Relaxed surfaces of Y7Ta3O18 (P-1)

Miller indices refer to the conventional cell with roughly a = 6.4 Å, b = 6.4 Å, c = 18.8 Å, alpha = 89.8°, beta = 89.9°, gamma = 70.3°. A slab's termination, or an adsorbate's site, needn't be the most stable one. Unless it was free, the lattice is the bulk crystal's, which may come from another functional.

A (100) slab (72 O, 12 Ta and 28 Y atoms), relaxed in r2SCAN with the first 48 atoms held:
112
Lattice="6.3821 0 0 0.0222 18.5876 0 0 0 27.3775" pbc="T T F"
Y 2.969 1.845 11.725
Ta 6.372 3.783 11.732
Y 3.41 5.565 11.743
Ta 0.014 7.639 11.708
Ta 3.205 9.287 11.722
Ta 0.015 10.935 11.736
Y 3.001 13.009 11.702
Ta 0.038 14.791 11.712
Y 3.442 16.729 11.719
Ta 0.026 18.581 11.722
O 4.426 11.227 12.024
O 0.547 1.876 12.114
O 4.494 3.476 12.062
O 0.53 12.886 12.062
O 4.481 0.222 12.174
O 4.5 14.637 12.213
O 4.332 7.573 12.324
O 1.052 9.311 12.302
O 0.234 3.98 13.651
O 0.175 7.315 13.672
O 3.193 9.459 13.705
O 0.244 15.039 13.679
O 0.26 18.338 13.661
O 6.345 11.032 13.79
O 3.094 1.869 13.913
O 3.096 12.967 13.892
O 3.174 16.735 13.948
O 3.17 5.471 13.95
Y 0.986 1.868 14.524
Y 0.992 12.974 14.543
Y 4.347 14.884 14.626
Y 4.319 7.323 14.702
Y 1.079 9.285 14.733
Y 4.281 18.579 14.733
Y 4.193 3.685 14.841
Y 4.221 11.246 14.765
Y 1.166 5.595 14.924
Y 1.172 16.702 14.943
O 5.366 1.834 15.519
O 5.37 13.098 15.517
O 5.444 5.602 15.575
O 5.447 16.7 15.554
O 2.196 7.538 15.677
O 1.898 0.232 15.806
O 1.915 3.531 15.788
O 5.348 9.111 15.762
O 1.984 11.254 15.795
O 1.925 14.589 15.816
O 4.343 14.839 7.664
O 0.991 1.826 7.837
O 4.124 11.061 7.836
O 1.129 13.064 7.843
O 1.095 5.485 7.998
O 4.283 7.474 7.955
O 1.045 16.699 8.052
Y 5.311 12.926 8.331
Y 2.327 14.884 8.543
Y 5.394 1.847 8.637
Y 5.53 5.903 8.846
Y 5.009 9.369 8.819
Y 5.451 16.3 8.824
Y 1.885 3.629 8.88
Y 2.328 7.087 8.901
Y 2.18 11.461 8.857
Y 1.903 18.51 8.894
O 3.299 1.832 9.372
O 3.472 16.958 9.423
O 3.477 5.298 9.472
O 0.156 7.719 9.585
O 3.333 13.112 9.562
O 6.097 0.201 9.717
O 6.095 3.557 9.672
O 6.314 11.179 9.725
O 3.012 9.164 9.758
O 6.049 14.445 9.843
O 5.298 9.254 11.133
O 1.877 3.917 11.166
O 2.083 11.036 11.199
O 1.91 15.137 11.237
O 1.914 18.376 11.2
O 5.913 5.713 11.286
O 1.977 7.231 11.329
O 5.901 16.696 11.299
O 4.171 0.001 16.929
O 4.166 3.739 16.983
O 1.085 9.358 16.996
O 1.573 5.703 17.236
O 4.253 10.942 17.166
O 1.575 16.654 17.257
Ta 1.888 7.691 17.589
Ta 2.12 14.792 17.648
Y 5.166 1.877 17.715
O 3.897 7.281 17.704
Ta 2.142 11.008 17.674
O 4.058 15.123 17.674
Ta 2.237 0.012 17.811
Ta 2.22 3.827 17.825
Y 5.168 12.995 17.814
Y 5.328 16.978 17.829
Y 5.306 5.416 17.889
Ta 4.933 9.065 17.877
O 2.832 12.914 18.059
O 2.711 1.886 18.209
O 0.048 7.464 18.185
O 0.542 11.7 18.209
O 0.328 0.226 18.274
O 0.322 3.542 18.287
O 0.408 14.526 18.376
O 2.88 9.312 18.534
O 3.303 17.663 19.019
O 3.266 4.692 19.059
O 5.487 9.659 19.403

A (001) slab (36 O, 6 Ta and 14 Y atoms), relaxed in r2SCAN with the first 24 atoms held:
56
Lattice="6.3821 0 0 -2.1296 6.0224 0 0 0 32.3967" pbc="T T F"
O 0.244 2.574 11.868
O 1.914 4.965 11.88
Y 3.132 0.225 13.515
O 5.239 0.836 13.517
O 2.692 2.634 13.522
Y 5.114 3.023 13.491
O -1 5.252 13.482
O 0.257 2.688 15.122
O 1.93 4.985 15.179
Y 4.209 5.932 15.333
Ta 2.136 3.018 15.429
O 2.379 1.099 15.627
O 4.056 3.519 15.582
O 5.315 0.802 17.118
Y -0.827 3.009 17.21
Y 1.182 5.85 17.243
O 1.644 3.369 17.333
O -0.922 5.199 17.251
Y 0.083 0.051 18.971
O 2.32 1.081 18.962
O 4.13 3.333 18.992
O 0.095 2.429 19.219
O 2.212 5.098 19.186
Ta 2.159 3.045 19.285
O 2.986 4.216 7.429
O 2.313 0.905 7.792
O 0.173 2.397 7.863
Y 0.096 0.066 8.045
Ta 2.046 2.777 8.18
O -1.016 5.155 9.619
O 3.207 2.365 9.701
O 1.276 3.72 9.749
O 5.318 0.681 9.761
Y 3.175 0.005 9.869
Y -0.918 2.971 9.932
O 2.196 0.993 11.542
Ta 2.211 3.037 11.508
O 4.097 3.656 11.592
Y 4.242 6.021 11.753
O -0.903 5.008 20.548
Ta 5.233 3.054 20.724
Y 1.163 5.949 20.946
O 3.263 2.489 20.967
O 1.137 3.508 21.011
O 5.461 1.118 21.202
O 2.288 0.857 22.638
O 4.626 3.656 22.57
Ta 2.353 3.001 22.755
O 2.259 4.965 22.928
Y 0.154 0.106 23.118
O 0.66 2.59 23.417
Y 3.29 0.268 24.462
O 3.122 2.577 24.491
Y -1.078 3.085 24.561
O 5.335 0.878 24.754
O -0.658 5.194 24.819

A (010) slab (72 O, 12 Ta and 28 Y atoms), relaxed in r2SCAN with the first 48 atoms held:
112
Lattice="6.3879 0 0 0.0058 18.5876 0 0 0 27.3941" pbc="T T F"
Y 2.983 5.592 11.744
Ta 0.006 14.785 11.747
Y 3.417 1.864 11.776
Ta 6.383 3.777 11.786
Ta 0.013 7.634 11.761
Y 3.194 9.281 11.767
Ta 6.376 10.929 11.772
Y 3.406 12.971 11.789
Y 2.972 16.699 11.757
Ta 6.391 18.575 11.767
O 0.49 5.682 12.136
O 0.553 16.692 12.146
O 4.493 3.976 12.197
O 4.471 15.034 12.209
O 4.485 18.333 12.191
O 4.495 7.31 12.263
O 4.458 11.027 12.507
O 0.893 9.256 12.552
O 0.207 0.214 13.713
O 0.31 3.468 13.667
O 0.374 11.219 13.727
O 0.174 14.629 13.724
O 3.07 5.597 13.945
O 0.12 7.565 13.911
O 3.098 16.694 13.948
O 3.147 1.828 13.995
O 3.156 13.093 14.004
O 2.929 9.105 14.102
Y 0.974 5.555 14.586
Y 0.994 16.719 14.559
Y 4.27 7.316 14.716
Y 4.338 14.877 14.673
Ta 1.064 9.277 14.775
Y 4.247 11.239 14.834
Y 4.261 18.571 14.775
Y 4.178 3.678 14.877
Y 1.135 1.835 14.991
Y 1.155 12.999 14.965
O 5.587 9.449 15.448
O 5.361 5.462 15.547
O 5.419 1.86 15.603
O 2.009 10.99 15.639
O 5.446 12.958 15.606
O 5.37 16.726 15.555
O 1.955 3.925 15.826
O 1.755 7.335 15.823
O 1.922 18.341 15.838
O 1.818 15.087 15.883
O 4.326 3.698 7.77
O 4.479 7.734 7.814
O 4.304 14.831 7.757
O 1.169 5.608 7.921
O 1.089 16.708 7.953
O 1.08 13.089 8.094
O 1.061 1.899 8.155
O 0.724 9.135 8.194
Y 5.355 5.543 8.348
Y 5.365 16.596 8.508
Y 2.307 3.711 8.716
Y 2.238 7.316 8.693
Y 2.294 14.911 8.654
Y 5.415 13.222 8.814
Y 5.452 2.197 8.913
Y 1.875 0.014 8.992
Ta 5.389 8.934 8.985
Y 1.865 11.252 8.966
O 3.493 9.569 9.395
O 3.445 1.658 9.556
O 3.398 5.629 9.579
O 6.046 11.051 9.588
O 3.414 12.808 9.573
O 3.346 16.855 9.568
O 5.96 7.249 9.842
O 6.123 18.372 9.795
O 6.127 4.082 9.86
O 6.046 15.096 9.873
O 1.893 7.568 10.976
O 5.491 9.263 11.028
O 1.854 11.249 11.237
O 1.889 0.233 11.349
O 1.928 3.521 11.279
O 1.902 14.598 11.27
O 5.883 1.888 11.4
O 5.961 12.895 11.471
O 1.204 9.259 16.885
O 4.121 7.536 17.04
O 4.156 10.945 17.046
O 4.158 18.541 17.007
O 1.639 12.961 17.266
O 1.432 1.929 17.351
O 4.016 3.49 17.537
O 4.01 14.588 17.596
Ta 2.051 3.791 17.672
Ta 2.101 7.636 17.695
Y 5.483 9.257 17.669
Ta 2.039 14.831 17.675
Y 5.3 1.588 17.82
Y 5.081 5.617 17.764
Y 5.111 16.653 17.763
Ta 2.202 18.584 17.833
Ta 2.205 11.033 17.861
Y 5.22 12.71 17.89
O 2.677 5.661 18.14
O 2.669 16.692 18.237
O 0.327 4.156 18.326
O 0.303 7.229 18.318
O 0.292 18.3 18.292
O 0.303 15.087 18.377
O 0.314 11.059 18.481
O 2.766 9.142 18.696
O 3.213 0.981 19.032
O 3.219 11.99 19.064

A (001) slab (36 O, 6 Ta and 14 Y atoms), relaxed in r2SCAN with the first 22 atoms held:
56
Lattice="6.3821 0 0 -2.1296 6.0224 0 0 0 32.2588" pbc="T T F"
O 2.653 2.681 13.219
Y 3.115 0.2 13.31
O 5.219 0.852 13.302
Y 5.124 3.042 13.342
O -1.018 5.249 13.435
O 1.918 4.951 14.925
O 0.241 2.531 14.971
Ta 2.161 3.032 15.124
Y 0.088 0.119 15.219
O 2.367 1.066 15.374
O 4.04 3.362 15.431
O 1.605 3.416 17.031
O -0.942 5.215 17.036
Y 1.165 5.826 17.037
O 5.297 0.799 17.07
Y -0.817 3.027 17.062
O 2.383 1.086 18.673
O 4.053 3.476 18.685
Y 0.022 0.014 18.914
Ta 2.148 3.025 18.914
O 0.244 2.574 19.143
O 1.914 4.965 19.156
O -0.107 2.762 7.605
O 1.883 1.217 7.707
O 3.823 3.347 7.669
Y 6.142 0.438 7.793
O 1.994 5.085 7.772
Ta 1.768 3.168 8.105
Ta 4.895 3.241 9.246
O -1.334 5.249 9.25
Y 2.952 0.12 9.423
O 5.158 1.244 9.563
O 2.878 2.569 9.646
O 0.705 3.653 9.705
O 4.371 3.632 11.174
O 2.139 0.857 11.33
Ta 2.003 3.053 11.38
Y 6.366 0.04 11.587
O 2.053 4.957 11.582
O 0.346 2.54 11.952
Y 3.134 0.24 20.741
Y 5.102 3.025 20.74
O 5.233 0.843 20.786
O 2.692 2.637 20.795
O -1.004 5.257 20.781
O 0.268 2.608 22.376
O 1.919 4.942 22.379
Y -2.077 6.011 22.696
Ta 2.168 3.012 22.768
O 2.345 1.058 22.871
O 4.069 3.496 22.866
Y -0.716 3.004 24.293
Y 1.212 5.735 24.295
O 5.15 0.902 24.369
O -0.85 5.144 24.483
O 1.567 3.437 24.561

A (001) slab (72 O, 12 Ta and 28 Y atoms), relaxed in r2SCAN with the first 23 atoms held:
112
Lattice="6.3821 0 0 -2.1296 6.0224 0 0 0 50.8464" pbc="T T F"
O 0.257 2.688 22.397
O 1.93 4.985 22.455
Y 4.209 5.932 22.609
Ta 2.136 3.018 22.704
O 2.379 1.099 22.903
O 4.056 3.519 22.857
O 5.315 0.802 24.394
Y -0.827 3.009 24.486
O -0.922 5.199 24.526
Y 1.182 5.85 24.518
O 1.644 3.369 24.609
Y 0.083 0.051 26.246
O 2.32 1.081 26.238
O 4.13 3.333 26.267
O 0.095 2.429 26.494
O 2.212 5.098 26.462
Ta 2.159 3.045 26.56
O -1.019 5.015 28.035
Y 3.224 0.021 28.208
O 3.197 2.452 28.232
Ta -1.031 3.032 28.208
O 1.122 3.612 28.184
O 5.338 1.05 28.381
O -0.091 2.737 7.609
O 1.898 1.188 7.722
O 3.836 3.314 7.663
Y 6.158 0.415 7.803
O 2.01 5.057 7.801
Ta 1.784 3.135 8.119
Ta 4.91 3.217 9.241
O -1.31 5.215 9.246
Y 2.968 0.088 9.441
O 5.188 1.224 9.583
O 2.912 2.551 9.652
O 0.719 3.588 9.726
O 4.382 3.619 11.18
O 2.097 0.876 11.311
Ta 2.063 3.062 11.405
O 2.067 4.988 11.514
Y 6.34 0.033 11.585
O 0.424 2.633 12.083
Y 3.097 0.202 13.246
O 2.811 2.683 13.222
O 5.178 0.839 13.315
Y 5.114 3.058 13.37
O -1.074 5.273 13.403
O 1.828 4.899 14.854
O 0.218 2.512 15.026
Ta 2.153 3.028 15.134
Y 0.102 0.159 15.212
O 2.344 1.047 15.318
O 4.008 3.379 15.487
O 1.616 3.425 17.029
O -0.945 5.221 17.045
Y 1.152 5.824 17
O 5.28 0.79 17.062
Y -0.823 3.025 17.084
O 2.454 1.122 18.635
O 4.062 3.518 18.714
Ta 2.144 3.013 18.916
Y 4.187 5.939 18.911
O 1.934 4.982 19.135
O 0.255 2.596 19.154
Y 3.126 0.224 20.778
O 5.232 0.834 20.793
O 2.687 2.631 20.798
Y 5.116 3.02 20.775
O -1.004 5.254 20.754
Ta 2.161 3.02 29.857
O 4.224 3.635 29.922
O 2.106 0.966 29.953
O 0.19 2.735 30.151
O 2.001 4.986 30.175
Y 4.235 6.012 30.171
O 2.676 2.698 31.807
Y 3.137 0.214 31.889
O 5.241 0.867 31.89
Y 5.145 3.056 31.933
O -0.998 5.262 32.023
O 1.941 4.962 33.505
O 0.261 2.548 33.564
Ta 2.184 3.047 33.716
Y 0.122 0.15 33.81
O 2.378 1.073 33.945
O 4.06 3.359 34.031
O 1.628 3.426 35.619
O -0.92 5.228 35.628
Y 1.187 5.838 35.594
O 5.32 0.815 35.661
Y -0.79 3.041 35.659
O 2.451 1.133 37.224
O 4.088 3.525 37.296
Ta 2.166 3.031 37.517
Y 4.208 5.958 37.518
O 1.972 5.008 37.699
O 0.277 2.639 37.755
Y 3.148 0.253 39.299
Y 5.126 3.039 39.346
O 5.247 0.855 39.379
O 2.714 2.65 39.388
O -0.987 5.274 39.374
O 1.9 4.934 40.942
O 0.28 2.589 40.988
Y 0.105 0.046 41.289
O 2.365 1.069 41.447
Ta 2.189 3.029 41.362
O 4.083 3.513 41.469
Y -0.701 3.025 42.896
Y 1.237 5.749 42.867
O 5.17 0.919 42.96
O -0.824 5.168 43.074
O 1.589 3.456 43.153
